Relaxed crystal structures

BaCu9Ga4 (I4/mcm), relaxed in r2SCAN:
{"group": "I4/mcm", "cell": {"a": 8.31, "c": 11.969}, "sites": [["Ba", "4a", 0, 0, 0.25], ["Cu", "4d", 0, 0.5, 0], ["Cu", "16k", 0.0638, 0.207, 0], ["Cu", "16l", 0.1135, 0.6135, 0.321], ["Ga", "16l", 0.1803, 0.6803, 0.1179]]}

SrCu9Ge4 (I4/mcm), relaxed in r2SCAN:
{"group": "I4/mcm", "cell": {"a": 8.225, "c": 11.858}, "sites": [["Sr", "4a", 0, 0, 0.25], ["Cu", "4d", 0, 0.5, 0], ["Cu", "16k", 0.0622, 0.2033, 0], ["Cu", "16l", 0.1174, 0.6174, 0.3216], ["Ge", "16l", 0.1788, 0.6788, 0.1211]]}

NaCu9Ge4 (I4/mcm), relaxed in r2SCAN:
{"group": "I4/mcm", "cell": {"a": 8.17, "c": 11.86}, "sites": [["Na", "4a", 0, 0, 0.25], ["Cu", "4d", 0, 0.5, 0], ["Cu", "16k", 0.0624, 0.204, 0], ["Cu", "16l", 0.1173, 0.6173, 0.3204], ["Ge", "16l", 0.1803, 0.6803, 0.1211]]}

BaCu9Ge4 (I4/mcm), relaxed in r2SCAN:
{"group": "I4/mcm", "cell": {"a": 8.29, "c": 11.956}, "sites": [["Ba", "4a", 0, 0, 0.25], ["Cu", "4d", 0, 0.5, 0], ["Cu", "16k", 0.0616, 0.2049, 0], ["Cu", "16l", 0.1162, 0.6162, 0.3223], ["Ge", "16l", 0.1785, 0.6785, 0.1198]]}

BaCu7Ga6 (Ibam), relaxed in r2SCAN:
{"group": "Ibam", "cell": {"a": 8.432, "b": 8.319, "c": 12.076}, "sites": [["Ba", "4a", 0, 0, 0.25], ["Cu", "4d", 0.5, 0, 0], ["Cu", "8j", 0.7908, 0.0625, 0], ["Cu", "16k", 0.1141, 0.6152, 0.3244], ["Ga", "8j", 0.0582, 0.1998, 0], ["Ga", "16k", 0.1807, 0.6759, 0.1278]]}

BaCu9Sn4 (I4/mcm), relaxed in r2SCAN:
{"group": "I4/mcm", "cell": {"a": 8.674, "c": 12.498}, "sites": [["Ba", "4a", 0, 0, 0.25], ["Cu", "4d", 0, 0.5, 0], ["Cu", "16k", 0.0554, 0.2051, 0], ["Cu", "16l", 0.1075, 0.6075, 0.3263], ["Sn", "16l", 0.1844, 0.6844, 0.1242]]}

BaCu9Si4 (I4/mcm), relaxed in r2SCAN:
{"group": "I4/mcm", "cell": {"a": 8.157, "c": 11.643}, "sites": [["Ba", "4a", 0, 0, 0.25], ["Cu", "4d", 0, 0.5, 0], ["Cu", "16k", 0.0641, 0.2056, 0], ["Cu", "16l", 0.1215, 0.6215, 0.3184], ["Si", "16l", 0.1754, 0.6754, 0.1146]]}

BaCu8Si4 (I4/mcm), relaxed in r2SCAN:
{"group": "I4/mcm", "cell": {"a": 7.991, "c": 11.665}, "sites": [["Ba", "4a", 0, 0, 0.25], ["Cu", "16k", 0.0574, 0.2171, 0], ["Cu", "16l", 0.1187, 0.6187, 0.3201], ["Si", "16l", 0.1756, 0.6756, 0.1106]]}

BaCu9Ge4 (I4/mcm), relaxed in PBEsol:
{"group": "I4/mcm", "cell": {"a": 8.238, "c": 11.879}, "sites": [["Ba", "4a", 0, 0, 0.25], ["Cu", "4d", 0, 0.5, 0], ["Cu", "16k", 0.0616, 0.2044, 0], ["Cu", "16l", 0.1166, 0.6166, 0.3221], ["Ge", "16l", 0.1788, 0.6788, 0.121]]}
